Relaxed surfaces of LaCuGeN (P4/nmm)

Miller indices refer to the conventional cell with roughly a = 3.9 Å, c = 8.9 Å. A slab's termination, or an adsorbate's site, needn't be the most stable one. Unless it was free, the lattice is the bulk crystal's, which may come from another functional.

A (111) slab (6 Cu, 6 Ge, 6 La and 6 N atoms), relaxed in RPBE:
24
Lattice="5.6068 0 0 2.8034 9.2413 0 0 0 22.7968" pbc="T T F"
Ge 5.608 5.353 7.568
La 2.805 6.724 8.493
Cu 1.29 3.541 8.669
Cu 4.317 3.542 8.669
N 5.605 6.967 8.715
N 2.804 8.908 9.246
La 5.606 9.186 9.33
Ge 5.607 1.59 9.446
Ge 2.803 4.149 10.441
La 5.607 5.77 10.948
N 2.803 6.056 10.967
Cu 1.301 2.495 11.399
Cu 4.306 2.495 11.398
N 5.607 8.175 11.83
La 2.803 8.461 11.849
Ge 2.804 0.84 12.356
Ge 5.607 3.399 13.351
La 2.804 5.044 13.467
N 5.606 5.323 13.551
Cu 1.29 1.448 14.128
Cu 4.317 1.448 14.128
N 2.805 7.263 14.082
La 5.605 7.507 14.303
Ge 2.802 8.878 15.229

A (111) slab with N added as an adsorbate (6 Cu, 6 Ge, 6 La and 7 N atoms), relaxed in RPBE with the first 13 atoms held:
25
Lattice="5.6068 0 0 2.8034 9.2413 0 0 0 22.7968" pbc="T T F"
Ge 5.608 5.353 6.318
La 2.805 6.724 7.243
Cu 1.29 3.541 7.419
Cu 4.317 3.542 7.419
N 5.605 6.967 7.465
N 2.804 8.908 7.996
La 5.606 9.186 8.08
Ge 5.607 1.59 8.196
Ge 2.803 4.149 9.191
La 5.607 5.77 9.698
N 2.803 6.056 9.717
Cu 1.301 2.495 10.149
Cu 4.306 2.495 10.148
N 5.705 8.192 10.472
La 2.793 8.442 10.605
Ge 2.767 0.825 11.048
Ge 5.627 3.407 12.098
La 2.782 5.061 12.243
N 5.869 5.296 12.262
N 3.08 7.287 12.793
Cu 1.381 1.561 12.878
Cu 4.186 1.616 12.958
La 5.629 7.589 13.093
N 4.063 0.102 14.09
Ge 3.031 8.89 14.078

A (111) slab with N added as an adsorbate (6 Cu, 6 Ge, 6 La and 7 N atoms), relaxed in RPBE with the first 13 atoms held:
25
Lattice="5.6068 0 0 2.8034 9.2413 0 0 0 22.7968" pbc="T T F"
Ge 5.608 5.353 6.318
La 2.805 6.724 7.243
Cu 1.29 3.541 7.419
Cu 4.317 3.542 7.419
N 5.605 6.967 7.465
N 2.804 8.908 7.996
La 5.606 9.186 8.08
Ge 5.607 1.59 8.196
Ge 2.803 4.149 9.191
La 5.607 5.77 9.698
N 2.803 6.056 9.717
Cu 1.301 2.495 10.149
Cu 4.306 2.495 10.148
N 5.579 8.181 10.468
La 2.799 8.43 10.599
Ge 2.805 0.823 11.056
Ge 5.611 3.375 12.063
La 2.75 5.038 12.224
N 5.858 5.283 12.309
N 2.947 7.306 12.883
N 2.86 0.593 12.969
Cu 1.219 1.511 13.226
Cu 4.441 1.58 13.217
La 5.559 7.488 13.176
Ge 2.76 8.738 14.225
